Relaxed surfaces of KCoP2O7 (P21/c)

Miller indices refer to the conventional cell with roughly a = 7.3 Å, b = 9.9 Å, c = 8.2 Å, beta = 106.7°. A slab's termination, or an adsorbate's site, needn't be the most stable one. Unless it was free, the lattice is the bulk crystal's, which may come from another functional.

A (010) slab (8 Co, 8 K, 56 O and 16 P atoms), relaxed in r2SCAN+U with the first 36 atoms held:
88
Lattice="8.0419 0 0 -3.854 14.0994 0 0 0 25.7982" pbc="T T F"
K 3.967 1.266 11.111
K -1.981 8.315 11.111
P 6.718 3.904 11.478
P 0.77 10.954 11.478
O 5.528 4.802 11.81
O -0.42 11.852 11.81
Co 3.711 5.394 11.884
P 0.448 6.098 11.917
Co -2.237 12.444 11.884
P 2.542 13.148 11.917
O 1.955 6.033 12
O 4.049 13.082 12
O 6.602 2.511 12.052
O 0.654 9.561 12.052
O -0.079 4.61 12.232
O 2.015 11.659 12.232
O 2.259 0.051 12.833
O 4.353 7.101 12.833
O -0.165 6.998 12.966
O 1.928 14.048 12.966
O 2.173 2.44 13.566
O 4.267 9.49 13.566
O 3.534 4.538 13.746
O -2.414 11.588 13.746
O 0.138 1.017 13.798
O 2.232 8.067 13.798
P 1.646 0.952 13.881
Co 6.425 1.656 13.914
P 3.74 8.001 13.881
Co 0.477 8.706 13.914
O 4.608 2.248 13.988
O -1.34 9.298 13.988
P 3.418 3.145 14.32
P -2.53 10.195 14.32
K 6.169 5.784 14.687
K 0.221 12.834 14.687
O 3.939 6.724 7.654
O -2.007 13.785 7.66
O 6.086 5.745 8.505
O 0.14 12.801 8.505
O 3.95 4.383 8.629
O -1.996 11.439 8.624
P 4.533 5.895 8.717
P -1.413 12.951 8.719
O 4.455 9.508 8.949
O 2.356 2.455 8.959
O 1.492 4.861 8.98
O 3.587 11.914 8.975
Co -0.324 5.25 9.123
Co 1.771 12.298 9.121
K 0.195 1.097 9.182
K 2.291 8.151 9.156
P 2.623 3.848 9.378
P 4.719 10.901 9.372
O -0.938 3.752 9.996
O 1.155 10.802 9.996
O 4.206 6.379 10.144
O -1.739 13.428 10.147
O -0.071 6.491 10.511
O 2.024 13.539 10.51
O 2.972 3.898 10.878
O -2.977 10.95 10.872
O 7.164 3.149 14.927
O 1.217 10.199 14.925
O 2.165 0.559 15.287
O 4.264 7.613 15.287
O 5.927 0.67 15.65
O -0.029 7.722 15.657
O 3.034 3.297 15.803
O 5.124 10.343 15.802
P -0.531 3.197 16.427
P 1.562 10.247 16.425
K 3.993 13.002 16.609
Co 2.418 1.801 16.676
K 1.893 5.955 16.65
Co 4.504 8.852 16.683
O 0.602 2.183 16.822
O 2.688 9.224 16.821
O 1.837 11.637 16.846
O -0.264 4.588 16.851
P 5.601 1.146 17.079
P -0.356 8.205 17.084
O 6.186 2.657 17.175
O 0.232 9.717 17.172
O 4.049 1.297 17.293
O -1.908 8.349 17.303
O 6.195 0.311 18.137
O 0.241 7.378 18.147

A (010) slab (8 Co, 8 K, 56 O and 16 P atoms, net moment 2 μB), relaxed in r2SCAN+U with the first 36 atoms held:
88
Lattice="8.0419 0 0 -3.854 14.0994 0 0 0 25.7982" pbc="T T F"
K 3.967 1.266 11.111
K -1.981 8.315 11.111
P 6.718 3.904 11.478
P 0.77 10.954 11.478
O 5.528 4.802 11.81
O -0.42 11.852 11.81
Co 3.711 5.394 11.884
P 0.448 6.098 11.917
Co -2.237 12.444 11.884
P 2.542 13.148 11.917
O 1.955 6.033 12
O 4.049 13.082 12
O 6.602 2.511 12.052
O 0.654 9.561 12.052
O -0.079 4.61 12.232
O 2.015 11.659 12.232
O 2.259 0.051 12.833
O 4.353 7.101 12.833
O -0.165 6.998 12.966
O 1.928 14.048 12.966
O 2.173 2.44 13.566
O 4.267 9.49 13.566
O 3.534 4.538 13.746
O -2.414 11.588 13.746
O 0.138 1.017 13.798
O 2.232 8.067 13.798
P 1.646 0.952 13.881
Co 6.425 1.656 13.914
P 3.74 8.001 13.881
Co 0.477 8.706 13.914
O 4.608 2.248 13.988
O -1.34 9.298 13.988
P 3.418 3.145 14.32
P -2.53 10.195 14.32
K 6.169 5.784 14.687
K 0.221 12.834 14.687
O 3.929 6.792 7.644
O -2.017 13.839 7.639
O 6.094 5.766 8.446
O 0.147 12.815 8.449
O 3.96 4.427 8.559
O -1.987 11.475 8.557
P 4.54 5.939 8.676
P -1.408 12.988 8.675
O 2.399 2.47 8.876
O 1.476 4.839 8.879
O 4.484 9.525 8.876
O 3.573 11.898 8.882
Co -0.312 5.264 9.066
Co 1.783 12.315 9.066
K 0.206 1.138 9.235
K 2.299 8.191 9.24
P 2.647 3.864 9.3
P 4.74 10.917 9.3
O -0.967 3.748 10.001
O 1.128 10.798 10
O 4.237 6.385 10.119
O -1.711 13.436 10.117
O -0.038 6.508 10.515
O 2.055 13.559 10.515
O 2.953 3.933 10.803
O -2.988 10.983 10.802
O -0.851 3.126 14.99
O 1.172 10.194 14.957
O 2.135 0.545 15.284
O 4.219 7.564 15.272
O 5.908 0.681 15.68
O -0.048 7.707 15.698
O 3.06 3.308 15.796
O 5.18 10.356 15.8
K 1.937 5.938 16.38
P -0.529 3.198 16.49
P 1.51 10.243 16.462
K 3.973 12.936 16.541
Co 2.419 1.786 16.734
Co 4.447 8.848 16.723
O 0.63 2.212 16.915
O -0.259 4.592 16.907
O 2.578 9.198 16.867
O 1.762 11.64 16.877
P 5.614 1.131 17.123
P -0.403 8.22 17.096
O 6.197 2.644 17.238
O 0.149 9.717 17.196
O 4.06 1.31 17.356
O -1.913 8.255 17.387
O 6.223 0.277 18.155
O 0.219 7.374 18.175

A (010) slab (8 Co, 8 K, 56 O and 16 P atoms), relaxed in r2SCAN+U with the first 36 atoms held:
88
Lattice="8.0419 0 0 -3.854 14.0994 0 0 0 25.7982" pbc="T T F"
K 3.967 1.266 9.856
K -1.981 8.315 9.856
P 6.718 3.904 10.224
P 0.77 10.954 10.224
O 5.528 4.802 10.556
Co 3.711 5.394 10.63
O -0.42 11.852 10.556
Co -2.237 12.444 10.63
O 1.955 6.033 10.746
P 0.448 6.098 10.662
P 2.542 13.148 10.662
O 4.049 13.082 10.746
O 6.602 2.511 10.798
O 0.654 9.561 10.798
O -0.079 4.61 10.977
O 2.015 11.659 10.977
O 2.259 0.051 11.578
O 4.353 7.101 11.578
O -0.165 6.998 11.711
O 1.928 14.048 11.711
O 2.173 2.44 12.312
O 4.267 9.49 12.312
O 0.138 1.017 12.543
O 3.534 4.538 12.492
O 2.232 8.067 12.543
O -2.414 11.588 12.492
P 1.646 0.952 12.627
P 3.74 8.001 12.627
Co 6.425 1.656 12.659
O 4.608 2.248 12.734
Co 0.477 8.706 12.659
O -1.34 9.298 12.734
P 3.418 3.145 13.066
P -2.53 10.195 13.066
K 6.169 5.784 13.433
K 0.221 12.834 13.433
O 3.929 6.789 6.388
O -2.019 13.839 6.388
O 6.095 5.768 7.196
O 0.147 12.818 7.197
O 3.962 4.425 7.306
O -1.985 11.475 7.306
P 4.539 5.939 7.423
P -1.409 12.989 7.423
O 2.392 2.473 7.622
O 1.478 4.844 7.628
O 4.487 9.523 7.622
O 3.572 11.894 7.627
Co -0.311 5.265 7.812
Co 1.783 12.315 7.812
K 0.204 1.14 7.982
P 2.647 3.865 8.048
K 2.298 8.19 7.981
P 4.741 10.915 8.047
O -0.967 3.748 8.746
O 1.127 10.798 8.746
O 4.235 6.386 8.865
O -1.713 13.436 8.865
O -0.039 6.508 9.261
O 2.055 13.558 9.261
O 2.958 3.931 9.55
O -2.99 10.981 9.55
O 7.178 3.119 13.74
O 1.23 10.168 13.739
O 2.133 0.541 14.029
O 4.227 7.591 14.029
O 5.9 0.664 14.425
O -0.047 7.713 14.425
O 3.06 3.301 14.544
O 5.154 10.351 14.544
P -0.553 3.184 15.243
P 1.541 10.234 15.242
K 1.89 5.91 15.31
K 3.985 12.959 15.306
Co 2.405 1.785 15.478
Co 4.499 8.835 15.478
O 0.616 2.205 15.662
O -0.298 4.576 15.669
O 2.709 9.254 15.662
O 1.796 11.626 15.667
P 5.596 1.11 15.867
P -0.352 8.161 15.867
O 6.173 2.624 15.984
O 0.225 9.675 15.984
O 4.041 1.282 16.094
O -1.907 8.332 16.094
O 6.207 0.26 16.901
O 0.259 7.311 16.902

A (010) slab (8 Co, 8 K, 56 O and 16 P atoms), relaxed in r2SCAN+U with the first 26 atoms held:
88
Lattice="8.0419 0 0 -3.854 14.0994 0 0 0 25.7982" pbc="T T F"
O 3.929 6.789 6.392
O -2.019 13.839 6.392
O 6.095 5.768 7.2
O 0.147 12.818 7.201
O 3.962 4.425 7.31
O -1.985 11.475 7.31
P 4.539 5.939 7.427
P -1.409 12.989 7.427
O 2.392 2.473 7.626
O 1.478 4.844 7.632
O 4.487 9.523 7.626
O 3.572 11.894 7.631
Co -0.311 5.265 7.816
Co 1.783 12.315 7.816
K 0.204 1.14 7.986
K 2.298 8.19 7.985
P 2.647 3.865 8.052
P 4.741 10.915 8.051
O -0.967 3.748 8.75
O 1.127 10.798 8.75
O 4.235 6.386 8.869
O -1.713 13.436 8.869
O -0.039 6.508 9.265
O 2.055 13.558 9.265
O 2.958 3.931 9.554
O -2.99 10.981 9.554
K 3.908 1.298 9.818
K -2.04 8.348 9.817
P 6.865 3.823 10.288
P 0.917 10.873 10.288
Co 3.796 5.377 10.541
O 2.052 6.242 10.541
Co -2.152 12.426 10.541
O 4.146 13.292 10.541
P 0.562 6.142 10.628
P 2.656 13.192 10.628
O 5.655 4.65 10.67
O -0.293 11.7 10.67
O 6.926 2.431 10.863
O 0.108 4.619 10.903
O 0.979 9.481 10.863
O 2.202 11.669 10.904
O 4.456 6.986 11.604
O -1.492 14.035 11.604
O -0.07 6.988 11.718
O 2.023 14.038 11.718
O 2.105 2.312 12.346
O 3.32 4.531 12.278
O 4.199 9.362 12.345
O -2.628 11.581 12.278
O 4.609 2.334 12.446
O -1.339 9.384 12.446
P 1.724 0.776 12.689
Co 6.472 1.589 12.697
P 3.817 7.826 12.689
Co 0.524 8.638 12.697
O 0.237 0.669 12.848
O 2.331 7.719 12.848
P 3.403 3.144 12.853
P -2.544 10.194 12.853
K 6.378 5.627 13.422
K 0.43 12.677 13.422
O -0.774 2.967 13.707
O 1.32 10.017 13.707
O 2.412 0.452 14.046
O 4.506 7.501 14.046
O 5.82 0.721 14.413
O 3.212 3.305 14.379
O -0.128 7.771 14.413
O -2.736 10.355 14.378
P -0.38 3.103 15.204
K 2.025 5.982 15.171
P 1.714 10.152 15.204
K 4.119 13.032 15.171
Co 2.6 1.818 15.372
Co 4.694 8.868 15.372
O -0.104 4.523 15.502
O 1.99 11.572 15.502
O 0.777 2.132 15.603
O 2.871 9.182 15.603
P 5.664 1.138 15.888
P -0.284 8.188 15.888
O 6.365 2.608 16
O 0.417 9.657 16
O 4.158 1.432 16.225
O -1.79 8.482 16.225
O 6.291 0.217 16.847
O 0.343 7.267 16.847

A (010) slab with H added as an adsorbate (8 Co, 1 H, 8 K, 56 O and 16 P atoms, net moment 1 μB), relaxed in r2SCAN+U with the first 26 atoms held:
89
Lattice="8.0419 0 0 -3.854 14.0994 0 0 0 25.7982" pbc="T T F"
O 3.929 6.789 6.392
O -2.019 13.839 6.392
O 6.095 5.768 7.2
O 0.147 12.818 7.201
O 3.962 4.425 7.31
O -1.985 11.475 7.31
P 4.539 5.939 7.427
P -1.409 12.989 7.427
O 2.392 2.473 7.626
O 1.478 4.844 7.632
O 4.487 9.523 7.626
O 3.572 11.894 7.631
Co -0.311 5.265 7.816
Co 1.783 12.315 7.816
K 0.204 1.14 7.986
K 2.298 8.19 7.985
P 2.647 3.865 8.052
P 4.741 10.915 8.051
O -0.967 3.748 8.75
O 1.127 10.798 8.75
O 4.235 6.386 8.869
O -1.713 13.436 8.869
O -0.039 6.508 9.265
O 2.055 13.558 9.265
O 2.958 3.931 9.554
O -2.99 10.981 9.554
K 3.914 1.322 9.816
K -2.044 8.33 9.809
P 6.857 3.834 10.283
P 0.919 10.872 10.286
Co -2.15 12.45 10.53
O 4.139 13.277 10.541
Co 3.783 5.356 10.566
P 0.553 6.147 10.637
O 2.047 6.235 10.566
P 2.652 13.182 10.622
O 5.651 4.668 10.663
O -0.29 11.699 10.669
O 6.907 2.438 10.85
O 0.097 4.62 10.907
O 0.98 9.482 10.874
O 2.206 11.658 10.898
O -1.526 14.089 11.525
O 4.445 7.003 11.633
O -0.072 6.99 11.731
O 2.009 14.017 11.711
O 3.365 4.522 12.325
O -2.591 11.605 12.302
O 2.106 2.338 12.39
O 4.594 2.292 12.408
O 4.247 9.39 12.358
O -1.283 9.414 12.45
Co 6.446 1.595 12.644
P 1.711 0.803 12.658
P 3.83 7.865 12.705
Co 0.571 8.672 12.724
O 0.211 0.729 12.758
O 2.331 7.805 12.846
P 3.432 3.126 12.921
P -2.494 10.212 12.863
K 0.335 12.675 13.32
K 6.314 5.6 13.428
O 7.083 2.96 13.752
O 1.364 10.133 13.773
O 2.346 0.359 13.985
O 4.48 7.54 14.078
O 5.828 0.584 14.367
O 3.303 3.234 14.428
O -0.106 7.834 14.401
O -2.671 10.362 14.391
K 4.216 12.946 14.67
K 1.929 5.75 15.092
P -0.486 3.025 15.237
P 1.731 10.239 15.264
Co 4.722 8.898 15.401
Co 2.529 1.651 15.462
O 0.655 2.075 15.55
O -0.322 4.452 15.593
O 1.961 11.662 15.648
O 2.932 9.322 15.659
P 5.601 1.002 15.807
P -0.245 8.214 15.888
O 6.3 2.394 16.077
O 0.455 9.679 16.053
O -1.751 8.494 16.237
O 4.175 1.08 16.277
H 2.19 13.171 16.61
O 2.527 14.088 16.736
O 0.394 7.256 16.802

A (010) slab with H added as an adsorbate (8 Co, 1 H, 8 K, 56 O and 16 P atoms, net moment 4.8 μB), relaxed in r2SCAN+U with the first 26 atoms held:
89
Lattice="8.0419 0 0 -3.854 14.0994 0 0 0 25.7982" pbc="T T F"
O 3.929 6.789 6.392
O -2.019 13.839 6.392
O 6.095 5.768 7.2
O 0.147 12.818 7.201
O 3.962 4.425 7.31
O -1.985 11.475 7.31
P 4.539 5.939 7.427
P -1.409 12.989 7.427
O 2.392 2.473 7.626
O 1.478 4.844 7.632
O 4.487 9.523 7.626
O 3.572 11.894 7.631
Co -0.311 5.265 7.816
Co 1.783 12.315 7.816
K 0.204 1.14 7.986
K 2.298 8.19 7.985
P 2.647 3.865 8.052
P 4.741 10.915 8.051
O -0.967 3.748 8.75
O 1.127 10.798 8.75
O 4.235 6.386 8.869
O -1.713 13.436 8.869
O -0.039 6.508 9.265
O 2.055 13.558 9.265
O 2.958 3.931 9.554
O -2.99 10.981 9.554
K 3.937 1.307 9.768
K -2.02 8.342 9.774
P 6.865 3.843 10.277
P 0.889 10.887 10.267
Co -2.179 12.45 10.49
O 4.159 13.264 10.507
Co 3.786 5.354 10.555
P 0.561 6.154 10.624
O 2.056 6.239 10.567
O -0.325 11.708 10.643
P 2.672 13.17 10.597
O 5.655 4.67 10.671
O 6.924 2.45 10.855
O 0.101 4.629 10.91
O 0.957 9.496 10.863
O 2.179 11.667 10.905
O -1.523 14.034 11.45
O 4.453 6.999 11.612
O -0.059 6.997 11.728
O 2.054 14.023 11.699
O -2.602 11.63 12.188
O 2.122 2.283 12.324
O 3.336 4.507 12.294
O 4.238 9.402 12.283
O 4.606 2.295 12.396
O -1.296 9.432 12.411
P 1.721 0.742 12.593
Co 6.465 1.563 12.62
O 0.228 0.686 12.738
P 3.835 7.879 12.666
Co 0.567 8.682 12.684
O 2.339 7.815 12.827
P -2.511 10.241 12.775
P 3.422 3.108 12.862
K 0.362 12.643 13.244
K 6.338 5.589 13.422
O 1.366 10.13 13.737
O 7.087 2.891 13.777
O 2.381 0.312 13.915
O 4.501 7.58 14.038
O -2.708 10.43 14.297
O 5.797 0.555 14.366
O 3.265 3.233 14.38
O -0.113 7.844 14.378
K 4.237 12.987 14.719
K 1.896 5.791 15.107
P 1.73 10.248 15.226
Co 2.555 1.688 15.315
P -0.473 2.936 15.257
Co 4.726 8.958 15.335
O 0.66 1.96 15.548
O -0.266 4.355 15.626
O 2.936 9.343 15.627
O 1.954 11.673 15.602
P 5.56 0.959 15.809
P -0.26 8.239 15.858
O 0.46 9.694 16.023
O 6.309 2.327 16.102
O -1.761 8.56 16.192
O 4.126 1.087 16.253
H 2.135 13.107 16.569
O 2.442 14.029 16.749
O 0.347 7.276 16.789

A (010) slab with H added as an adsorbate (8 Co, 1 H, 8 K, 56 O and 16 P atoms, net moment 1 μB), relaxed in r2SCAN+U with the first 26 atoms held:
89
Lattice="8.0419 0 0 -3.854 14.0994 0 0 0 25.7982" pbc="T T F"
O 3.929 6.789 6.392
O -2.019 13.839 6.392
O 6.095 5.768 7.2
O 0.147 12.818 7.201
O 3.962 4.425 7.31
O -1.985 11.475 7.31
P 4.539 5.939 7.427
P -1.409 12.989 7.427
O 2.392 2.473 7.626
O 1.478 4.844 7.632
O 4.487 9.523 7.626
O 3.572 11.894 7.631
Co -0.311 5.265 7.816
Co 1.783 12.315 7.816
K 0.204 1.14 7.986
K 2.298 8.19 7.985
P 2.647 3.865 8.052
P 4.741 10.915 8.051
O -0.967 3.748 8.75
O 1.127 10.798 8.75
O 4.235 6.386 8.869
O -1.713 13.436 8.869
O -0.039 6.508 9.265
O 2.055 13.558 9.265
O 2.958 3.931 9.554
O -2.99 10.981 9.554
K 3.934 1.321 9.774
K -2.023 8.334 9.825
P 6.907 3.838 10.295
P 0.92 10.87 10.287
Co 3.803 5.384 10.529
O 2.049 6.326 10.538
Co -2.146 12.444 10.527
O 4.144 13.277 10.535
P 0.578 6.17 10.63
P 2.657 13.184 10.621
O 5.713 4.65 10.708
O -0.289 11.697 10.667
O 6.995 2.432 10.85
O 0.165 4.625 10.888
O 0.983 9.481 10.87
O 2.204 11.664 10.901
O -1.506 14.09 11.493
O 4.454 6.997 11.618
O -0.083 6.993 11.73
O 2.024 14.031 11.708
O 3.336 4.563 12.217
O 2.125 2.347 12.334
O 4.621 2.342 12.33
O 4.242 9.38 12.347
O -2.599 11.602 12.292
O -1.289 9.415 12.448
P 1.74 0.804 12.626
Co 6.489 1.604 12.617
P 3.829 7.849 12.693
Co 0.562 8.655 12.714
O 0.243 0.726 12.754
P 3.449 3.163 12.807
O 2.333 7.788 12.856
P -2.504 10.208 12.855
K 0.357 12.667 13.314
K 6.328 5.59 13.406
O 7.092 2.938 13.77
O 1.36 10.113 13.752
O 2.4 0.39 13.947
O 4.49 7.53 14.064
O 3.346 3.33 14.323
O 5.806 0.606 14.358
O -0.108 7.819 14.41
O -2.688 10.364 14.382
K 4.255 12.991 14.721
K 1.911 5.822 15.13
P 1.725 10.232 15.243
Co 2.594 1.802 15.311
P -0.462 2.999 15.252
Co 4.713 8.892 15.386
O 0.69 2.051 15.54
O -0.286 4.426 15.607
O 2.921 9.313 15.647
O 1.962 11.659 15.61
P 5.578 1.01 15.803
P -0.256 8.222 15.889
O 0.445 9.689 16.036
O 6.335 2.371 16.099
O -1.762 8.504 16.232
O 4.151 1.152 16.255
H 2.13 13.146 16.559
O 2.455 14.063 16.73
O 0.379 7.28 16.824

A (010) slab with H added as an adsorbate (8 Co, 1 H, 8 K, 56 O and 16 P atoms, net moment 1 μB), relaxed in r2SCAN+U with the first 26 atoms held:
89
Lattice="8.0419 0 0 -3.854 14.0994 0 0 0 25.7982" pbc="T T F"
O 3.929 6.789 6.392
O -2.019 13.839 6.392
O 6.095 5.768 7.2
O 0.147 12.818 7.201
O 3.962 4.425 7.31
O -1.985 11.475 7.31
P 4.539 5.939 7.427
P -1.409 12.989 7.427
O 2.392 2.473 7.626
O 1.478 4.844 7.632
O 4.487 9.523 7.626
O 3.572 11.894 7.631
Co -0.311 5.265 7.816
Co 1.783 12.315 7.816
K 0.204 1.14 7.986
K 2.298 8.19 7.985
P 2.647 3.865 8.052
P 4.741 10.915 8.051
O -0.967 3.748 8.75
O 1.127 10.798 8.75
O 4.235 6.386 8.869
O -1.713 13.436 8.869
O -0.039 6.508 9.265
O 2.055 13.558 9.265
O 2.958 3.931 9.554
O -2.99 10.981 9.554
K -2.031 8.359 9.755
K 3.904 1.29 9.875
P 6.86 3.819 10.283
P 0.906 10.884 10.285
Co 3.796 5.363 10.534
O 5.66 4.673 10.644
P 0.561 6.132 10.62
O 2.049 6.228 10.551
Co -2.166 12.458 10.558
P 2.639 13.187 10.638
O 4.135 13.285 10.56
O -0.3 11.716 10.669
O 6.904 2.438 10.867
O 0.104 4.617 10.904
O 0.957 9.488 10.864
O 2.202 11.651 10.892
O 4.434 7.048 11.534
O -0.076 6.985 11.705
O 2.004 13.998 11.739
O -1.53 14.074 11.672
O 3.391 4.547 12.308
O -2.618 11.6 12.325
O 4.657 2.338 12.391
O 2.154 2.362 12.42
O -1.364 9.372 12.403
O 4.173 9.406 12.351
P 3.8 7.863 12.635
Co 6.48 1.599 12.746
Co 0.498 8.633 12.653
O 0.199 0.814 12.803
P 1.712 0.845 12.76
O 2.315 7.75 12.803
P 3.489 3.151 12.909
P -2.542 10.195 12.853
K 6.193 5.613 13.194
K 0.354 12.749 13.523
O -0.848 3.168 13.755
O 1.225 9.956 13.789
O 4.481 7.484 13.983
O 2.274 0.494 14.139
O -0.169 7.662 14.323
O 5.831 0.785 14.387
O 3.407 3.301 14.416
O -2.697 10.295 14.393
K 2.06 5.729 14.661
K 4.074 12.897 14.981
P -0.525 3.28 15.238
Co 4.698 8.797 15.342
P 1.666 10.02 15.275
O -0.679 4.815 15.5
Co 2.617 1.879 15.581
O 2.897 9.109 15.587
O 0.817 2.768 15.688
O 1.866 11.431 15.658
P -0.323 7.959 15.812
P 5.721 1.118 15.91
O 6.33 2.642 16.054
O 0.467 9.34 16.104
H -0.295 5.431 16.202
O -1.801 8.292 16.191
O 4.269 1.263 16.338
O 6.58 0.21 16.696
O 0.23 6.866 16.668

A (010) slab with H added as an adsorbate (8 Co, 1 H, 8 K, 56 O and 16 P atoms, net moment 1 μB), relaxed in r2SCAN+U with the first 26 atoms held:
89
Lattice="8.0419 0 0 -3.854 14.0994 0 0 0 25.7982" pbc="T T F"
O 3.929 6.789 6.392
O -2.019 13.839 6.392
O 6.095 5.768 7.2
O 0.147 12.818 7.201
O 3.962 4.425 7.31
O -1.985 11.475 7.31
P 4.539 5.939 7.427
P -1.409 12.989 7.427
O 2.392 2.473 7.626
O 1.478 4.844 7.632
O 4.487 9.523 7.626
O 3.572 11.894 7.631
Co -0.311 5.265 7.816
Co 1.783 12.315 7.816
K 0.204 1.14 7.986
K 2.298 8.19 7.985
P 2.647 3.865 8.052
P 4.741 10.915 8.051
O -0.967 3.748 8.75
O 1.127 10.798 8.75
O 4.235 6.386 8.869
O -1.713 13.436 8.869
O -0.039 6.508 9.265
O 2.055 13.558 9.265
O 2.958 3.931 9.554
O -2.99 10.981 9.554
K -2.029 8.362 9.757
K 3.909 1.294 9.876
P 6.862 3.819 10.285
P 0.905 10.884 10.285
Co 3.799 5.367 10.528
O 2.051 6.232 10.547
O 5.662 4.675 10.646
P 0.564 6.132 10.619
Co -2.169 12.457 10.557
P 2.637 13.189 10.641
O 4.133 13.286 10.565
O -0.303 11.713 10.67
O 6.906 2.441 10.875
O 0.107 4.618 10.904
O 0.957 9.488 10.864
O 2.199 11.654 10.893
O 4.44 7.045 11.533
O -0.074 6.986 11.705
O 2.003 14.004 11.74
O -1.53 14.08 11.661
O 3.38 4.55 12.291
O -2.619 11.598 12.325
O 2.159 2.356 12.444
O 4.663 2.351 12.406
O -1.364 9.369 12.411
O 4.175 9.402 12.352
P 3.805 7.859 12.635
Co 0.504 8.627 12.653
O 0.199 0.808 12.811
P 1.711 0.832 12.761
Co 6.483 1.597 12.767
O 2.32 7.744 12.803
P 3.49 3.166 12.907
P -2.541 10.194 12.854
K 6.207 5.597 13.211
K 0.368 12.734 13.527
O -0.836 3.147 13.791
O 1.219 9.947 13.795
O 4.488 7.48 13.982
O 2.272 0.459 14.137
O -0.163 7.652 14.328
O 5.826 0.78 14.406
O 3.415 3.349 14.415
O -2.7 10.296 14.395
K 2.055 5.747 14.688
K 4.09 12.9 15.037
P -0.519 3.253 15.278
Co 4.701 8.794 15.341
P 1.667 10.01 15.28
Co 2.637 1.894 15.484
O -0.67 4.789 15.536
O 2.898 9.096 15.586
O 0.823 2.736 15.721
O 1.871 11.42 15.662
P -0.323 7.951 15.816
P 5.696 1.102 15.933
O 6.333 2.619 16.091
O 0.47 9.331 16.111
H -0.295 5.422 16.229
O -1.801 8.287 16.191
O 4.243 1.246 16.341
O 6.541 0.182 16.72
O 0.224 6.859 16.676

A (010) slab with H added as an adsorbate (8 Co, 1 H, 8 K, 56 O and 16 P atoms, net moment 1 μB), relaxed in r2SCAN+U with the first 26 atoms held:
89
Lattice="8.0419 0 0 -3.854 14.0994 0 0 0 25.7982" pbc="T T F"
O 3.929 6.789 6.392
O -2.019 13.839 6.392
O 6.095 5.768 7.2
O 0.147 12.818 7.201
O 3.962 4.425 7.31
O -1.985 11.475 7.31
P 4.539 5.939 7.427
P -1.409 12.989 7.427
O 2.392 2.473 7.626
O 1.478 4.844 7.632
O 4.487 9.523 7.626
O 3.572 11.894 7.631
Co -0.311 5.265 7.816
Co 1.783 12.315 7.816
K 0.204 1.14 7.986
K 2.298 8.19 7.985
P 2.647 3.865 8.052
P 4.741 10.915 8.051
O -0.967 3.748 8.75
O 1.127 10.798 8.75
O 4.235 6.386 8.869
O -1.713 13.436 8.869
O -0.039 6.508 9.265
O 2.055 13.558 9.265
O 2.958 3.931 9.554
O -2.99 10.981 9.554
K 3.92 1.322 9.809
K -2.04 8.336 9.815
P 6.859 3.834 10.285
P 0.918 10.871 10.287
Co -2.15 12.448 10.529
O 4.138 13.277 10.541
Co 3.786 5.364 10.556
P 0.555 6.148 10.637
O 2.048 6.241 10.559
P 2.651 13.184 10.624
O 5.653 4.67 10.663
O -0.292 11.696 10.668
O 6.911 2.442 10.861
O 0.101 4.621 10.905
O 0.979 9.482 10.876
O 2.203 11.661 10.901
O -1.524 14.091 11.505
O 4.448 7.002 11.63
O -0.07 6.987 11.733
O 2.01 14.024 11.712
O 3.348 4.53 12.304
O -2.588 11.605 12.304
O 2.109 2.333 12.389
O 4.6 2.312 12.415
O 4.256 9.386 12.357
O -1.274 9.419 12.464
P 1.718 0.787 12.652
Co 6.456 1.586 12.659
P 3.835 7.862 12.704
Co 0.574 8.668 12.729
O 0.219 0.714 12.761
O 2.335 7.806 12.843
P 3.429 3.14 12.9
P -2.491 10.214 12.87
K 0.35 12.661 13.324
K 6.339 5.581 13.455
O 7.087 2.92 13.796
O 1.375 10.127 13.776
O 2.37 0.343 13.966
O 4.485 7.533 14.075
O 5.806 0.574 14.39
O 3.302 3.278 14.415
O -0.107 7.826 14.405
O -2.678 10.363 14.396
K 4.252 12.987 14.747
K 1.927 5.764 15.14
P -0.47 2.962 15.283
P 1.736 10.228 15.268
Co 2.571 1.726 15.373
Co 4.721 8.893 15.401
O 0.652 1.984 15.57
O -0.274 4.386 15.64
O 2.928 9.299 15.665
O 1.976 11.647 15.657
P 5.573 0.978 15.836
P -0.247 8.212 15.892
O 6.303 2.357 16.118
O 0.452 9.677 16.052
O -1.753 8.49 16.239
O 4.149 1.08 16.299
H 2.157 13.135 16.617
O 0.389 7.254 16.808
O 2.484 14.053 16.764
